Relaxed structures from a DFT study of the (338)[1-10] symmetric tilt grain boundary in C11b MoSi2

They can include metastable forms and reference structures, such as a clean host or a free molecule. Learned potentials proposed many of the starting structures, and made any amorphous part.

One form of the boundary (42 Mo and 84 Si atoms), relaxed in r2SCAN:
126
Lattice="4.528 0 0 -2.264 14.8168 0 0 0 25.9361" pbc="T T T"
Si -0.083 4.6 0.185
Mo 2.167 8.051 0.385
Si -0.087 11.465 0.597
Si 4.453 0.107 0.765
Mo 2.183 3.547 0.942
Si -0.097 7.021 1.202
Si 2.174 10.428 1.442
Mo -0.069 13.89 1.604
Si -0.077 2.584 1.836
Si 2.173 6.003 1.991
Mo -0.1 9.412 2.227
Si 2.156 1.443 2.357
Si 2.194 12.837 2.356
Mo -0.086 4.975 2.671
Si 2.154 8.36 3.012
Si -0.07 11.783 3.236
Mo -0.062 0.425 3.388
Si 2.231 3.984 3.471
Si -0.157 7.294 3.876
Mo 2.189 10.772 3.99
Si -0.049 14.188 4.179
Si 2.474 1.817 4.613
Mo 2.04 6.337 4.607
Si -0.071 9.785 4.795
Si 2.227 13.123 4.836
Mo 0.124 3.341 5.07
Si 0.15 1.033 5.968
Si 2.49 4.287 5.978
Si 2.154 8.781 5.992
Mo 0.006 12.219 5.963
Si 0.099 5.554 6.476
Mo 2.365 2.042 6.954
Si 2.325 13.198 7.119
Si 0.07 9.886 7.189
Mo 2.365 6.455 7.409
Si 0.112 3.069 7.607
Si 0.072 14.367 7.652
Mo 2.318 10.876 7.967
Si 0.073 7.465 8.139
Mo 0.08 0.525 8.497
Si 2.363 4.073 8.455
Si 0.061 11.925 8.694
Si 2.337 8.492 8.954
Mo 0.103 5.077 9.209
Si 2.351 1.584 9.403
Si 2.335 12.954 9.586
Mo 0.075 9.54 9.742
Si 2.362 6.1 9.971
Si 0.089 2.673 10.19
Mo 0.077 14.014 10.323
Si 2.338 10.551 10.512
Si 0.094 7.149 10.766
Mo 2.355 3.671 11
Si 0.077 0.218 11.132
Si 0.074 11.591 11.337
Mo 2.354 8.159 11.557
Si 0.094 4.719 11.767
Si 2.345 1.285 11.976
Mo 2.338 12.642 12.133
Si 0.086 9.168 12.339
Si 2.36 5.767 12.586
Mo 0.083 2.293 12.771
Si 0.072 13.657 12.859
Si 2.347 10.216 13.153
Mo 0.097 6.765 13.353
Si 2.351 3.352 13.565
Si -2.189 14.71 13.733
Mo 0.081 11.27 13.91
Si 2.361 7.796 14.17
Si 0.09 4.389 14.41
Mo 2.333 0.926 14.573
Si 2.341 12.233 14.804
Si 0.091 8.813 14.959
Mo 2.364 5.405 15.195
Si 0.07 1.979 15.324
Si 0.108 13.373 15.325
Mo 2.35 9.842 15.639
Si 0.11 6.457 15.98
Si 2.334 3.034 16.205
Si 0.033 10.833 16.439
Mo 2.326 14.392 16.356
Si 2.421 7.523 16.844
Mo 0.075 4.045 16.958
Si 2.313 0.629 17.147
Mo 0.224 8.48 17.575
Si -0.21 13 17.581
Si 0.037 1.694 17.804
Si 2.335 5.032 17.763
Mo 2.14 11.476 18.038
Mo 2.258 2.598 18.931
Si -0.226 10.53 18.946
Si 2.114 13.783 18.936
Si 0.11 6.036 18.96
Si 2.165 9.263 19.444
Mo -0.101 12.775 19.922
Si -0.061 1.619 20.087
Si 2.194 4.931 20.158
Mo -0.101 8.362 20.377
Si 2.192 0.449 20.62
Si 2.152 11.748 20.575
Mo -0.054 3.941 20.935
Si 2.191 7.352 21.107
Si -0.099 10.744 21.423
Mo 2.184 14.292 21.465
Si 2.203 2.892 21.662
Si -0.073 6.325 21.922
Mo 2.161 9.739 22.177
Si -0.087 13.233 22.371
Si -0.071 1.863 22.554
Mo 2.189 5.276 22.71
Si -0.098 8.717 22.939
Si 2.175 12.143 23.158
Mo 2.187 0.803 23.291
Si -0.074 4.266 23.48
Si 2.17 7.668 23.734
Mo -0.091 11.146 23.968
Si 2.187 14.598 24.1
Si 2.19 3.225 24.305
Mo -0.09 6.658 24.525
Si 2.17 10.098 24.735
Si -0.081 13.532 24.944
Mo -0.074 2.175 25.101
Si 2.178 5.649 25.307
Si -0.096 9.05 25.554
Mo 2.181 12.524 25.739
Si 2.192 1.16 25.827

One form of the boundary (42 Mo and 84 Si atoms), relaxed in r2SCAN:
126
Lattice="4.528 0 0 -2.264 14.8168 0 0 0 26.0365" pbc="T T T"
Si 1.132 0.544 0.027
Si 3.396 3.995 0.214
Mo 1.132 7.408 0.413
Si -1.132 10.822 0.613
Si 1.132 14.273 0.8
Mo 1.132 2.954 0.966
Si 3.396 6.396 1.194
Si 1.132 9.788 1.474
Mo -1.132 13.247 1.592
Si 3.396 1.923 1.762
Si 1.132 5.384 2.042
Mo -1.132 8.776 2.274
Si 1.132 12.238 2.423
Si 1.132 0.855 2.571
Mo 3.396 4.335 2.791
Si 1.132 7.77 3.066
Si -1.132 11.153 3.208
Mo 1.132 14.659 3.331
Si 1.132 3.28 3.45
Si 3.396 6.713 3.895
Mo 1.132 10.12 4.134
Si -1.132 13.608 4.147
Si 3.396 2.264 4.345
Mo 1.132 5.699 4.596
Si 1.132 12.564 4.944
Si -1.132 9.151 5.042
Mo 1.132 1.172 5.088
Si 3.396 4.789 5.596
Si 1.132 8.005 5.716
Mo -1.132 11.602 5.671
Si 3.396 0.19 5.771
Si 1.132 3.515 5.804
Mo 3.396 2.536 6.923
Mo 3.396 7.063 6.923
Si 1.132 10.821 6.923
Si -1.132 14.011 6.923
Si 1.132 3.515 8.041
Si 3.396 0.19 8.074
Si 1.132 8.005 8.129
Si 3.396 4.789 8.249
Mo -1.132 11.602 8.174
Mo 1.132 1.172 8.757
Si -1.132 9.151 8.804
Si 1.132 12.564 8.901
Mo 1.132 5.699 9.249
Si 3.396 2.264 9.5
Mo 1.132 10.12 9.711
Si -1.132 13.608 9.698
Si 3.396 6.713 9.95
Si 1.132 3.28 10.395
Mo 1.132 14.659 10.514
Si -1.132 11.153 10.637
Si 1.132 7.77 10.779
Mo 3.396 4.335 11.054
Si 1.132 0.855 11.274
Si 1.132 12.238 11.422
Mo -1.132 8.776 11.571
Si 1.132 5.384 11.803
Si 3.396 1.923 12.083
Mo -1.132 13.247 12.253
Si 1.132 9.788 12.371
Si 3.396 6.396 12.651
Mo 1.132 2.954 12.879
Si 1.132 14.273 13.045
Si -1.132 10.822 13.232
Mo 1.132 7.408 13.432
Si 3.396 3.995 13.631
Si 1.132 0.544 13.818
Mo 1.132 11.863 13.984
Si -1.132 8.42 14.212
Si 1.132 5.029 14.493
Mo 3.396 1.57 14.61
Si -1.132 12.894 14.78
Si 1.132 9.432 15.061
Mo 3.396 6.041 15.292
Si 1.132 2.579 15.442
Si 1.132 13.962 15.59
Mo -1.132 10.481 15.809
Si 1.132 7.047 16.084
Si 3.396 3.664 16.226
Mo 1.132 0.158 16.349
Si 1.132 11.537 16.468
Si -1.132 8.103 16.914
Si 3.396 1.209 17.165
Mo 1.132 4.697 17.152
Si -1.132 12.553 17.364
Mo 1.132 9.118 17.614
Si 1.132 2.253 17.962
Si 3.396 5.666 18.06
Mo 1.132 13.645 18.106
Si -1.132 10.028 18.614
Mo 3.396 3.215 18.689
Si 1.132 6.812 18.734
Si 1.132 11.302 18.822
Si -1.132 14.627 18.789
Si 3.396 0.806 19.941
Si 1.132 3.996 19.941
Mo -1.132 7.754 19.941
Mo -1.132 12.281 19.941
Si 1.132 6.812 21.147
Si 1.132 11.302 21.059
Si -1.132 14.627 21.093
Mo 3.396 3.215 21.192
Si -1.132 10.028 21.267
Si 3.396 5.666 21.822
Mo 1.132 13.645 21.775
Si 1.132 2.253 21.919
Mo 1.132 9.118 22.268
Si -1.132 12.553 22.518
Si 3.396 1.209 22.716
Mo 1.132 4.697 22.729
Si -1.132 8.103 22.968
Si 1.132 11.537 23.414
Mo 1.132 0.158 23.533
Si 3.396 3.664 23.656
Si 1.132 7.047 23.797
Mo -1.132 10.481 24.073
Si 1.132 13.962 24.292
Si 1.132 2.579 24.44
Mo 3.396 6.041 24.589
Si 1.132 9.432 24.821
Si -1.132 12.894 25.102
Mo 3.396 1.57 25.271
Si 1.132 5.029 25.389
Si -1.132 8.42 25.669
Mo 1.132 11.863 25.897

One form of the boundary (42 Mo and 84 Si atoms), relaxed in r2SCAN:
126
Lattice="4.528 0 0 -2.264 14.8168 0 0 0 25.889" pbc="T T T"
Mo 1.132 11.867 -0.002
Si 1.132 0.537 0.243
Si 3.396 3.967 0.458
Mo 1.132 7.408 0.621
Si -1.132 10.85 0.785
Si 1.132 14.28 1
Mo 1.132 2.949 1.244
Si 3.396 6.398 1.42
Si 1.132 9.812 1.643
Mo -1.132 13.257 1.785
Si 3.396 1.913 2.012
Si 1.132 5.326 2.222
Mo -1.132 8.774 2.442
Si 1.132 12.245 2.58
Si 1.132 0.854 2.812
Mo 3.396 4.328 3.054
Si 1.132 7.773 3.22
Si -1.132 11.176 3.367
Mo 1.132 14.649 3.535
Si 1.132 3.305 3.872
Si 3.396 6.713 4.05
Mo 1.132 10.14 4.202
Si -1.132 13.619 4.39
Si 3.396 2.234 4.599
Mo 1.132 5.765 4.791
Si -1.132 9.152 5.099
Si 1.132 12.51 5.123
Mo 1.132 1.133 5.426
Si 3.396 4.6 5.713
Mo -1.132 11.55 5.849
Si 1.132 8.197 5.918
Si 3.396 0.104 5.965
Mo 3.396 2.399 7.094
Si 1.132 3.208 7.094
Si 1.132 5.641 7.094
Mo 3.396 6.978 7.094
Si 1.132 10.646 7.094
Si -1.132 13.887 7.094
Si 3.396 0.104 8.222
Si 1.132 8.197 8.269
Mo -1.132 11.55 8.338
Si 3.396 4.6 8.474
Mo 1.132 1.133 8.761
Si -1.132 9.152 9.088
Si 1.132 12.51 9.064
Mo 1.132 5.765 9.396
Si 3.396 2.234 9.588
Si -1.132 13.619 9.797
Mo 1.132 10.14 9.986
Si 3.396 6.713 10.137
Si 1.132 3.305 10.315
Mo 1.132 14.649 10.652
Si -1.132 11.176 10.82
Si 1.132 7.773 10.967
Mo 3.396 4.328 11.133
Si 1.132 0.854 11.375
Si 1.132 12.245 11.607
Mo -1.132 8.774 11.745
Si 1.132 5.326 11.966
Si 3.396 1.913 12.175
Mo -1.132 13.257 12.402
Si 1.132 9.812 12.544
Si 3.396 6.398 12.767
Mo 1.132 2.949 12.943
Si 1.132 14.28 13.188
Si -1.132 10.85 13.402
Mo 1.132 7.408 13.566
Si 3.396 3.967 13.729
Si 1.132 0.537 13.944
Mo 1.132 11.867 14.189
Si -1.132 8.419 14.364
Si 1.132 5.005 14.588
Mo 3.396 1.56 14.73
Si -1.132 12.904 14.956
Si 1.132 9.491 15.166
Mo 3.396 6.043 15.387
Si 1.132 2.572 15.524
Si 1.132 13.963 15.757
Mo -1.132 10.489 15.999
Si 1.132 7.043 16.165
Si 3.396 3.641 16.311
Mo 1.132 0.168 16.48
Si 1.132 11.512 16.817
Si -1.132 8.104 16.994
Mo 1.132 4.677 17.146
Si 3.396 1.198 17.335
Si -1.132 12.583 17.543
Mo 1.132 9.051 17.736
Si 3.396 5.665 18.043
Si 1.132 2.306 18.068
Mo 1.132 13.684 18.37
Si -1.132 10.217 18.658
Mo 3.396 3.267 18.793
Si 1.132 6.62 18.863
Si -1.132 14.713 18.91
Si 3.396 0.93 20.038
Si 1.132 4.171 20.038
Mo -1.132 7.839 20.038
Si 1.132 9.176 20.038
Si 1.132 11.609 20.038
Mo -1.132 12.417 20.038
Si 1.132 6.62 21.214
Si -1.132 14.713 21.166
Mo 3.396 3.267 21.283
Si -1.132 10.217 21.419
Mo 1.132 13.684 21.706
Si 1.132 2.306 22.008
Si 3.396 5.665 22.033
Mo 1.132 9.051 22.34
Si -1.132 12.583 22.533
Si 3.396 1.198 22.742
Mo 1.132 4.677 22.93
Si -1.132 8.104 23.082
Si 1.132 11.512 23.259
Mo 1.132 0.168 23.596
Si 3.396 3.641 23.765
Si 1.132 7.043 23.911
Mo -1.132 10.489 24.077
Si 1.132 13.963 24.319
Si 1.132 2.572 24.552
Mo 3.396 6.043 24.69
Si 1.132 9.491 24.91
Si -1.132 12.904 25.12
Mo 3.396 1.56 25.346
Si 1.132 5.005 25.488
Si -1.132 8.419 25.712

One form of the boundary (82 Mo and 164 Si atoms), relaxed in r2SCAN:
246
Lattice="9.056 0 0 -2.264 14.8168 0 0 0 25.5119" pbc="T T T"
Si 0.081 13.863 0.134
Si 4.617 13.865 0.127
Si 0.086 2.469 0.342
Si 4.618 2.469 0.351
Mo 2.373 5.906 0.5
Mo 6.887 5.906 0.486
Si 4.632 9.366 0.731
Si 0.099 9.384 0.77
Si 2.352 12.792 0.905
Si 6.871 12.81 0.976
Mo 2.348 1.428 1.146
Mo 6.872 1.431 1.135
Si 0.1 4.914 1.298
Si 4.629 4.905 1.312
Si 6.912 8.317 1.534
Si 2.374 8.318 1.556
Mo 4.614 11.786 1.729
Mo 0.099 11.796 1.774
Si 0.075 0.43 1.931
Si 4.603 0.444 1.917
Si 6.887 3.818 2.045
Si 2.355 3.822 2.056
Mo 0.12 7.304 2.282
Mo 4.64 7.304 2.323
Si 2.349 10.729 2.563
Si 6.889 10.748 2.585
Si 4.6 14.183 2.749
Si 0.041 14.191 2.766
Mo 0.082 2.771 2.921
Mo 4.607 2.762 2.989
Si 6.911 6.238 3.069
Si 2.379 6.261 3.093
Si 4.658 9.661 3.292
Mo 2.333 13.238 3.43
Si 0.138 9.721 3.516
Mo 6.848 13.225 3.524
Si 2.322 1.778 3.821
Si 6.864 1.763 3.812
Si 0.097 5.202 3.866
Si 4.629 5.237 3.902
Mo 6.976 8.551 4.118
Mo 2.401 8.592 4.164
Si 4.41 12.032 4.251
Si -0.074 12.098 4.338
Si 4.594 0.713 4.536
Mo 2.353 4.181 4.497
Mo 6.886 4.159 4.494
Si 0.05 0.753 4.557
Si 0.096 7.525 4.818
Si 4.692 7.594 5.016
Si 0.019 3.196 5.734
Si 4.546 3.311 5.731
Si 2.029 6.446 5.716
Si 6.697 6.406 5.688
Mo 4.774 9.991 5.722
Si 6.287 12.172 5.691
Si 2.029 12.746 5.665
Mo 0.026 14.378 5.745
Mo 4.485 14.384 5.781
Si -1.488 10.167 5.857
Si 2.353 10.445 5.865
Si 4.486 0.626 6.89
Si -0.075 0.669 6.877
Mo 6.76 4.044 6.946
Mo 2.219 4.063 6.943
Si -0.245 12.03 7.048
Si 4.363 11.993 7.163
Mo 6.536 8.435 7.289
Mo 2.205 8.503 7.301
Si 2.195 1.666 7.631
Si 6.739 1.653 7.629
Si -0.055 5.047 7.686
Si 4.471 5.064 7.691
Mo 6.702 13.131 7.923
Si -0.094 9.453 7.967
Mo 2.175 13.105 7.952
Si 4.412 9.493 8.154
Si 2.183 6.187 8.267
Si 6.709 6.153 8.288
Mo 4.459 2.648 8.475
Mo -0.069 2.658 8.541
Si -0.095 14.083 8.649
Si 4.437 14.079 8.662
Si 6.673 10.619 8.836
Si 2.149 10.593 8.858
Mo -0.106 7.176 9.156
Mo 4.422 7.166 9.193
Si 2.178 3.716 9.376
Si 6.712 3.708 9.386
Si 4.444 0.299 9.508
Si 8.974 0.301 9.513
Mo -0.089 11.653 9.603
Mo 4.425 11.666 9.685
Si 2.161 8.188 9.881
Si 6.683 8.192 9.873
Si -0.087 4.785 10.166
Si 4.438 4.777 10.166
Mo 2.19 1.303 10.284
Mo 6.703 1.304 10.292
Si 2.162 12.654 10.501
Si 6.689 12.677 10.462
Si 4.43 9.25 10.703
Si -0.108 9.252 10.653
Mo 2.168 5.783 10.942
Mo 6.697 5.78 10.949
Si -0.088 2.339 11.094
Si 4.447 2.34 11.079
Si -0.09 13.733 11.287
Si 4.442 13.735 11.298
Mo 2.162 10.291 11.48
Mo 6.696 10.298 11.466
Si -0.101 6.836 11.67
Si 4.432 6.828 11.689
Si 2.172 3.386 11.925
Si 6.702 3.381 11.947
Mo 2.178 14.751 12.088
Mo 6.708 14.751 12.094
Si -0.097 11.304 12.233
Si 4.43 11.306 12.261
Si 2.16 7.873 12.499
Si 6.69 7.875 12.486
Mo -0.096 4.402 12.729
Mo 4.432 4.409 12.721
Si 2.175 0.952 12.883
Si 6.711 0.954 12.89
Si 2.174 12.348 13.107
Si 6.706 12.348 13.098
Mo -0.095 8.911 13.242
Mo 4.419 8.911 13.256
Si 6.693 5.433 13.526
Si 2.16 5.451 13.487
Si -0.079 2.007 13.732
Si 4.44 2.025 13.661
Mo -0.08 13.386 13.891
Mo 4.444 13.389 13.902
Si 2.163 9.912 14.068
Si 6.692 9.903 14.054
Si -0.12 6.5 14.29
Si 4.418 6.498 14.312
Mo 2.178 3.031 14.485
Mo 6.693 3.021 14.53
Si 2.189 14.373 14.673
Si 6.717 14.387 14.687
Si -0.095 10.999 14.801
Si 4.437 10.995 14.812
Mo 6.672 7.513 15.038
Mo 2.152 7.513 15.079
Si -0.097 4.069 15.341
Si 4.443 4.088 15.319
Si 2.192 0.634 15.505
Si 6.751 0.626 15.522
Mo 6.71 12.046 15.677
Mo 2.185 12.055 15.744
Si -0.119 8.579 15.825
Si 4.413 8.556 15.849
Si 2.134 5.156 16.048
Mo 4.459 1.579 16.186
Mo -0.056 1.591 16.28
Si 6.654 5.096 16.272
Si 6.695 9.614 16.622
Si 4.47 13.038 16.577
Si -0.072 13.053 16.568
Si 2.163 9.58 16.658
Mo 4.391 6.225 16.92
Mo -0.184 6.266 16.874
Si 2.382 2.785 17.007
Si 6.866 2.718 17.094
Mo -0.094 10.658 17.25
Mo 4.439 10.636 17.253
Si 2.198 14.104 17.292
Si 6.742 14.064 17.313
Si 6.696 7.292 17.574
Si 2.1 7.223 17.772
Si 4.763 2.071 18.421
Si 0.505 2.645 18.447
Si 0.095 8.411 18.444
Mo 2.307 0.433 18.537
Mo 6.766 0.439 18.501
Mo 2.018 4.826 18.478
Si 4.763 8.37 18.472
Si 2.246 11.506 18.487
Si 6.773 11.621 18.49
Si 4.439 4.371 18.621
Si 8.28 4.649 18.613
Si 6.867 14.148 19.633
Si 2.306 14.191 19.646
Mo 0.032 10.773 19.702
Mo 4.573 10.754 19.699
Si 7.037 2.787 19.804
Si 2.429 2.824 19.919
Mo 0.256 6.382 20.045
Mo 4.587 6.314 20.057
Si 2.321 9.753 20.447
Si 6.847 9.77 20.442
Si 0.053 13.164 20.385
Si 4.597 13.151 20.387
Mo 0.09 1.685 20.679
Mo 4.617 1.712 20.708
Si 6.886 5.364 20.723
Si 2.38 5.324 20.91
Si 4.609 8.63 21.023
Si 0.083 8.664 21.044
Mo 2.333 12.169 21.231
Mo 6.861 12.159 21.296
Si 2.355 0.738 21.418
Si 6.887 0.734 21.405
Si 0.119 4.198 21.592
Si 4.643 4.223 21.614
Mo 6.898 7.641 21.912
Mo 2.37 7.651 21.949
Si 0.08 11.109 22.142
Si 4.614 11.101 22.132
Si -2.182 14.515 22.269
Si 2.348 14.518 22.264
Mo 2.367 3.151 22.441
Mo 6.881 3.164 22.359
Si 0.109 6.625 22.629
Si 4.631 6.629 22.637
Si 2.354 10.04 22.922
Si 6.879 10.031 22.922
Mo 0.089 13.513 23.048
Mo 4.602 13.514 23.04
Si 0.103 2.14 23.218
Si 4.63 2.163 23.257
Si 6.9 5.564 23.409
Si 2.362 5.567 23.459
Mo 0.095 9.037 23.705
Mo 4.624 9.034 23.698
Si 2.345 12.477 23.835
Si 6.88 12.477 23.85
Si 6.882 1.084 24.042
Si 2.35 1.081 24.054
Mo 0.096 4.519 24.222
Mo 4.63 4.526 24.236
Si 2.359 7.989 24.445
Si 6.893 7.981 24.426
Si 0.09 11.435 24.703
Si 4.62 11.43 24.681
Mo 4.614 0.066 24.844
Mo 0.084 0.066 24.85
Si 2.362 3.511 25.017
Si 6.889 3.512 24.989
Si 0.102 6.941 25.242
Si 4.632 6.944 25.255
Mo 2.36 10.408 25.477
Mo 6.888 10.415 25.485

The cleaved cell (42 Mo and 84 Si atoms, net moment 0.9 μB), relaxed in r2SCAN:
126
Lattice="4.528 0 0 -2.264 14.8168 0 0 0 38.889" pbc="T T F"
Mo -1.16 11.549 6.646
Si 3.366 4.692 6.972
Si 0.791 7.88 6.976
Mo 1.109 1.221 7.237
Si 1.101 12.452 7.332
Si -1.211 9.219 7.475
Mo 1.113 5.589 7.757
Si 3.373 2.158 7.896
Si -1.16 13.636 8.026
Mo 1.095 10.09 8.345
Si 3.35 6.675 8.44
Si 1.106 3.224 8.666
Mo 1.104 14.615 8.918
Si -1.167 11.185 9.082
Si 1.127 7.68 9.377
Mo 3.374 4.288 9.538
Si 1.106 0.824 9.674
Si 1.101 12.203 9.88
Mo -1.159 8.749 10.089
Si 1.109 5.286 10.289
Si 3.371 1.875 10.468
Mo -1.16 13.216 10.678
Si 1.108 9.786 10.863
Si 3.377 6.345 11.1
Mo 1.107 2.897 11.298
Si 1.106 14.26 11.434
Si -1.156 10.818 11.703
Mo 1.109 7.377 11.919
Si 3.372 3.919 12.067
Si 1.107 0.486 12.251
Mo 1.106 11.844 12.494
Si -1.155 8.387 12.694
Si 1.109 4.968 12.915
Mo 3.372 1.514 13.049
Si -1.156 12.873 13.253
Si 1.109 9.466 13.483
Mo 3.373 6.015 13.734
Si 1.109 2.537 13.84
Si 1.109 13.933 14.05
Mo -1.155 10.468 14.316
Si 1.11 7.013 14.499
Si 3.374 3.605 14.635
Mo 1.109 0.133 14.792
Si 1.11 11.492 15.123
Si -1.154 8.081 15.312
Mo 1.11 4.646 15.483
Si 3.374 1.165 15.645
Si -1.154 12.556 15.855
Mo 1.11 9.028 16.056
Si 1.11 2.274 16.38
Si 3.375 5.638 16.369
Mo 1.111 13.658 16.688
Si -1.153 10.2 16.973
Mo 3.375 3.233 17.116
Si 1.111 6.598 17.183
Si -1.153 14.682 17.224
Si 1.113 4.145 18.341
Si 3.377 0.901 18.352
Mo -1.151 7.825 18.37
Si 1.112 9.157 18.352
Si 1.113 11.585 18.379
Mo -1.151 12.398 18.355
Si 1.116 6.604 19.53
Si -1.149 14.691 19.484
Mo 3.38 3.244 19.601
Si -1.149 10.206 19.736
Mo 1.115 13.669 20.026
Si 1.116 2.286 20.331
Si 3.38 5.646 20.342
Mo 1.117 9.04 20.649
Si -1.148 12.568 20.853
Si 3.381 1.176 21.064
Mo 1.117 4.654 21.242
Si -1.147 8.089 21.384
Si 1.117 11.502 21.583
Mo 1.117 0.148 21.922
Si 3.381 3.618 22.083
Si 1.118 7.029 22.216
Mo -1.147 10.48 22.388
Si 1.117 13.946 22.656
Si 1.117 2.549 22.87
Mo 3.382 6.023 22.98
Si 1.118 9.481 23.219
Si -1.147 12.882 23.446
Mo 3.382 1.532 23.679
Si 1.119 4.986 23.798
Si -1.145 8.409 24.012
Mo 1.118 11.862 24.216
Si 1.118 0.507 24.467
Si 3.383 3.944 24.653
Mo 1.12 7.389 24.79
Si -1.146 10.834 25.003
Si 1.118 14.263 25.26
Mo 1.12 2.919 25.437
Si 3.384 6.37 25.592
Si 1.12 9.783 25.831
Mo -1.145 13.239 26.031
Si 3.381 1.88 26.23
Si 1.121 5.322 26.42
Mo -1.144 8.758 26.583
Si 1.113 12.201 26.814
Si 1.114 0.843 27.056
Mo 3.385 4.292 27.207
Si 1.121 7.743 27.395
Si -1.146 11.148 27.632
Mo 1.119 14.629 27.84
Si 1.123 3.26 28.014
Si 3.387 6.693 28.211
Mo 1.118 10.144 28.388
Si -1.171 13.561 28.571
Si 3.391 2.224 28.84
Mo 1.123 5.675 28.963
Si -1.141 9.101 29.278
Si 1.144 12.551 29.404
Mo 1.126 1.16 29.607
Si 3.387 4.661 29.877
Si 1.121 8.069 29.929
Mo -1.153 11.487 30.158
Si 3.463 0.254 30.511
Si 1.126 3.624 30.524
Mo 3.384 6.99 30.707
Si 1.124 10.771 30.995
Si -0.707 13.767 30.973
Mo 3.387 2.578 31.32
Si 1.12 6.403 31.584
Si 1.129 2.044 32.243

The cleaved cell (42 Mo and 84 Si atoms, net moment 1.3 μB), relaxed in r2SCAN:
126
Lattice="4.528 0 0 -2.264 14.8168 0 0 0 38.889" pbc="T T F"
Si 3.389 0.413 6.558
Mo -1.139 11.641 6.836
Si 0.682 7.943 7.217
Mo 1.126 1.093 7.373
Si 1.124 12.524 7.538
Si -1.216 9.312 7.637
Mo 1.122 5.685 8.009
Si 3.393 2.201 8.145
Si -1.135 13.618 8.263
Mo 1.117 10.14 8.526
Si 3.369 6.627 8.664
Si 1.135 3.264 8.795
Mo 1.129 14.632 9.143
Si -1.141 11.215 9.283
Si 1.174 7.704 9.567
Mo 3.401 4.314 9.721
Si 1.13 0.848 9.863
Si 1.125 12.23 10.086
Mo -1.133 8.775 10.272
Si 1.135 5.308 10.49
Si 3.396 1.893 10.677
Mo -1.137 13.241 10.898
Si 1.137 9.812 11.051
Si 3.406 6.375 11.286
Mo 1.134 2.922 11.47
Si 1.13 14.279 11.669
Si -1.13 10.838 11.901
Mo 1.136 7.402 12.112
Si 3.398 3.951 12.233
Si 1.132 0.522 12.445
Mo 1.132 11.866 12.695
Si -1.128 8.414 12.881
Si 1.135 4.991 13.106
Mo 3.397 1.546 13.246
Si -1.13 12.897 13.459
Si 1.135 9.486 13.677
Mo 3.4 6.037 13.922
Si 1.134 2.564 14.029
Si 1.134 13.957 14.256
Mo -1.129 10.491 14.512
Si 1.136 7.038 14.687
Si 3.399 3.63 14.822
Mo 1.134 0.161 14.992
Si 1.135 11.513 15.321
Si -1.128 8.101 15.507
Mo 1.136 4.67 15.669
Si 3.399 1.191 15.842
Si -1.129 12.578 16.052
Mo 1.136 9.052 16.251
Si 1.135 2.301 16.569
Si 3.4 5.662 16.558
Mo 1.135 13.68 16.885
Si -1.128 10.216 17.167
Mo 3.4 3.258 17.308
Si 1.136 6.618 17.374
Si -1.129 14.702 17.422
Si 3.394 0.917 18.55
Si 1.137 4.159 18.541
Mo -1.127 7.837 18.543
Si 1.137 9.168 18.549
Si 1.137 11.597 18.535
Mo -1.127 12.411 18.55
Si 1.139 6.609 19.722
Si -1.125 14.699 19.679
Mo 3.403 3.249 19.793
Si -1.126 10.214 19.928
Mo 1.138 13.674 20.216
Si 1.139 2.291 20.524
Si 3.403 5.65 20.535
Mo 1.139 9.041 20.846
Si -1.125 12.572 21.046
Si 3.403 1.178 21.255
Mo 1.14 4.659 21.434
Si -1.125 8.095 21.584
Si 1.139 11.507 21.776
Mo 1.139 0.151 22.116
Si 3.404 3.621 22.274
Si 1.14 7.032 22.411
Mo -1.125 10.483 22.582
Si 1.139 13.949 22.849
Si 1.14 2.551 23.064
Mo 3.405 6.027 23.175
Si 1.14 9.485 23.414
Si -1.126 12.886 23.64
Mo 3.404 1.533 23.871
Si 1.142 4.989 23.99
Si -1.123 8.414 24.206
Mo 1.138 11.865 24.408
Si 1.14 0.509 24.66
Si 3.406 3.942 24.835
Mo 1.142 7.393 24.99
Si -1.126 10.842 25.198
Si 1.137 14.262 25.454
Mo 1.144 2.922 25.631
Si 3.407 6.376 25.781
Si 1.14 9.788 26.021
Mo -1.127 13.242 26.223
Si 3.406 1.878 26.42
Si 1.145 5.326 26.606
Mo -1.123 8.762 26.779
Si 1.13 12.213 27.021
Si 1.136 0.843 27.267
Mo 3.412 4.296 27.39
Si 1.144 7.763 27.608
Si -1.129 11.155 27.824
Mo 1.138 14.626 28.039
Si 1.157 3.268 28.223
Si 3.408 6.712 28.395
Mo 1.134 10.15 28.58
Si -1.155 13.565 28.751
Si 3.414 2.223 29.011
Mo 1.147 5.666 29.173
Si -1.13 9.118 29.461
Si 1.156 12.56 29.664
Mo 1.155 1.184 29.792
Si 3.441 4.63 29.938
Si 1.139 8.097 30.221
Mo -1.138 11.493 30.344
Si 3.478 0.264 30.654
Si 1.149 3.573 30.859
Mo 3.399 6.999 30.881
Si -0.739 13.778 31.138
Si 1.14 10.659 31.164
Mo 3.428 2.644 31.494
Si 1.061 6.135 31.693
Si 3.008 4.91 32.331
